Relaxed surfaces of Pt5SiHf (P4/mmm)

Miller indices refer to the conventional cell with roughly a = 4.0 Å, c = 7.0 Å. A slab's termination, or an adsorbate's site, needn't be the most stable one. Unless it was free, the lattice is the bulk crystal's, which may come from another functional.

A (001) slab (4 Hf, 20 Pt and 4 Si atoms), relaxed in r2SCAN:
28
Lattice="5.6534 0 0 0 5.6534 0 0 0 28.8405" pbc="T T F"
Si 0 0 7.882
Pt 1.464 1.464 8.959
Pt 4.189 1.464 8.959
Pt 1.464 4.189 8.959
Pt 4.189 4.189 8.959
Hf 2.827 0 10.916
Hf 0 2.827 10.916
Pt 0 0 10.956
Pt 2.827 2.827 10.962
Pt 1.411 1.411 12.967
Pt 4.242 1.411 12.967
Pt 1.411 4.242 12.967
Pt 4.242 4.242 12.967
Si 0 0 14.433
Si 2.827 2.827 14.407
Pt 1.415 1.415 15.874
Pt 4.238 1.415 15.874
Pt 1.415 4.238 15.874
Pt 4.238 4.238 15.874
Pt 0 0 17.879
Hf 2.827 0 17.924
Hf 0 2.827 17.924
Pt 2.827 2.827 17.884
Pt 1.363 1.363 19.882
Pt 4.291 1.363 19.882
Pt 1.363 4.291 19.882
Pt 4.291 4.291 19.882
Si 2.827 2.827 20.958

A (001) slab (2 Hf, 10 Pt and 2 Si atoms), relaxed in r2SCAN with the first 7 atoms held:
14
Lattice="3.9975 0 0 0 3.9975 0 0 0 27.3847" pbc="T T F"
Pt 0 0 10.96
Hf 1.999 1.999 10.96
Pt 1.999 0 12.964
Pt 0 1.999 12.964
Si 0 0 14.42
Pt 1.999 0 15.876
Pt 0 1.999 15.876
Si 0 0 7.596
Pt 1.999 0 8.915
Pt 0 1.999 8.915
Pt 0 0 17.907
Hf 1.999 1.999 17.937
Pt 1.999 0 19.791
Pt 0 1.999 19.791

A (112) slab (5 Hf, 25 Pt and 5 Si atoms), relaxed in r2SCAN:
35
Lattice="5.6534 0 0 0 8.9359 0 0 0 24.1033" pbc="T T F"
Pt 1.38 2.906 7.52
Pt 4.274 2.906 7.52
Pt 0 5.268 7.626
Si 2.827 0.837 7.708
Hf 2.827 5.312 7.779
Pt 1.43 7.75 7.869
Pt 4.224 7.75 7.869
Pt 1.411 1.086 9.687
Pt 4.242 1.086 9.687
Hf 0 3.559 9.796
Si 0 8.016 9.807
Pt 2.827 3.526 9.887
Pt 1.414 5.99 10.066
Pt 4.239 5.99 10.066
Pt 1.403 8.27 11.859
Pt 4.251 8.27 11.859
Pt 0 1.783 12.052
Hf 2.827 1.783 12.052
Si 2.827 6.251 12.052
Pt 1.403 4.231 12.244
Pt 4.251 4.231 12.244
Pt 1.414 6.511 14.038
Pt 4.239 6.511 14.038
Pt 2.827 0.039 14.216
Hf 0 0.006 14.307
Si 0 4.486 14.296
Pt 1.411 2.479 14.417
Pt 4.242 2.479 14.417
Pt 1.43 4.751 16.234
Pt 4.224 4.751 16.234
Hf 2.827 7.189 16.324
Si 2.827 2.728 16.395
Pt 0 7.233 16.477
Pt 1.38 0.659 16.583
Pt 4.274 0.659 16.583

A (113) slab (12 Hf, 60 Pt and 12 Si atoms), relaxed in r2SCAN:
84
Lattice="5.6534 0 0 0 21.8907 0 0 0 25.7231" pbc="T T F"
Pt 1.495 4.431 7.67
Pt 4.158 4.431 7.67
Si 0 2.663 7.82
Pt 1.408 15.281 7.84
Pt 4.246 15.281 7.84
Pt 2.827 6.646 8.37
Pt 0 17.508 8.366
Hf 0 6.634 8.508
Hf 2.827 17.486 8.571
Pt 1.395 8.945 9.084
Pt 4.258 8.945 9.084
Pt 1.415 19.81 9.103
Pt 4.239 19.81 9.103
Si 0 10.933 9.289
Si 2.827 21.743 9.284
Pt 1.456 1.9 9.464
Pt 4.197 1.9 9.464
Pt 1.439 12.913 9.495
Pt 4.215 12.913 9.495
Pt 0 4.305 10.134
Hf 2.827 4.398 10.076
Hf 0 15.285 10.111
Pt 2.827 15.221 10.202
Pt 1.412 6.714 10.862
Pt 4.241 6.714 10.862
Pt 1.407 17.643 10.925
Pt 4.246 17.643 10.925
Si 2.827 8.766 11.031
Si 0 19.678 11.086
Pt 1.411 10.768 11.304
Pt 4.243 10.768 11.304
Pt 1.412 21.701 11.319
Pt 4.241 21.701 11.319
Pt 2.827 2.173 11.922
Hf 2.827 13.096 11.948
Hf 0 2.158 11.96
Pt 0 13.107 11.954
Pt 1.417 4.522 12.6
Pt 4.236 4.522 12.6
Pt 1.406 15.463 12.657
Pt 4.247 15.463 12.657
Si 0 6.573 12.843
Si 2.827 17.499 12.88
Pt 1.421 8.608 13.066
Pt 4.233 8.608 13.066
Pt 1.41 19.549 13.123
Pt 4.244 19.549 13.123
Pt 0 0.008 13.801
Hf 2.827 0.023 13.763
Hf 0 10.975 13.775
Pt 2.827 10.965 13.769
Pt 1.415 2.37 14.404
Pt 4.239 2.37 14.404
Pt 1.416 13.304 14.419
Pt 4.238 13.304 14.419
Si 2.827 4.393 14.637
Si 0 15.305 14.692
Pt 1.419 6.429 14.798
Pt 4.234 6.429 14.798
Pt 1.415 17.357 14.861
Pt 4.239 17.357 14.861
Pt 0 8.851 15.521
Hf 2.827 8.786 15.612
Hf 0 19.674 15.647
Pt 2.827 19.766 15.589
Pt 1.388 11.158 16.228
Pt 4.265 11.158 16.228
Pt 1.371 0.28 16.259
Pt 4.283 0.28 16.259
Si 0 2.329 16.439
Si 2.827 13.139 16.434
Pt 1.412 4.262 16.62
Pt 4.241 4.262 16.62
Pt 1.431 15.127 16.639
Pt 4.222 15.127 16.639
Hf 0 6.586 17.152
Hf 2.827 17.438 17.215
Pt 2.827 6.564 17.357
Pt 0 17.426 17.353
Pt 1.419 8.791 17.883
Pt 4.234 8.791 17.883
Si 2.827 21.408 17.903
Pt 1.331 19.641 18.053
Pt 4.322 19.641 18.053

A (111) slab (8 Hf, 40 Pt and 8 Si atoms), relaxed in r2SCAN:
56
Lattice="5.6534 0 0 0 14.9506 0 0 0 25.4672" pbc="T T F"
Si 0 2.976 7.739
Pt 1.434 1.234 8.297
Pt 4.22 1.234 8.297
Pt 1.452 8.763 8.447
Pt 4.201 8.763 8.447
Pt 0 6.42 8.79
Pt 2.827 13.788 8.771
Hf 0 13.851 8.899
Hf 2.827 6.484 8.97
Pt 1.422 4.067 9.263
Pt 4.232 4.067 9.263
Pt 1.46 11.504 9.308
Pt 4.193 11.504 9.308
Si 2.827 2.159 10.061
Si 0 9.697 10.127
Pt 1.417 0.242 10.878
Pt 4.236 0.242 10.878
Pt 1.41 7.745 10.979
Pt 4.243 7.745 10.979
Hf 0 5.354 11.341
Hf 2.827 12.784 11.332
Pt 0 12.785 11.412
Pt 2.827 5.337 11.454
Pt 1.424 2.954 11.929
Pt 4.23 2.954 11.929
Pt 1.41 10.425 12.003
Pt 4.244 10.425 12.003
Si 0 1.058 12.679
Si 2.827 8.549 12.788
Pt 1.403 6.653 13.538
Pt 4.25 6.653 13.538
Pt 1.417 14.131 13.464
Pt 4.236 14.131 13.464
Pt 0 4.269 14.013
Hf 2.827 4.252 14.126
Hf 0 11.772 14.135
Pt 2.827 11.772 14.055
Pt 1.416 1.861 14.488
Pt 4.237 1.861 14.488
Pt 1.41 9.364 14.59
Pt 4.244 9.364 14.59
Si 2.827 14.86 15.34
Si 0 7.447 15.406
Pt 1.405 5.539 16.204
Pt 4.248 5.539 16.204
Pt 1.366 13.053 16.16
Pt 4.287 13.053 16.16
Hf 0 3.123 16.498
Hf 2.827 10.706 16.569
Pt 2.827 3.186 16.678
Pt 0 10.769 16.696
Pt 1.374 0.843 17.02
Pt 4.279 0.843 17.02
Pt 1.393 8.372 17.17
Pt 4.26 8.372 17.17
Si 2.827 6.63 17.728
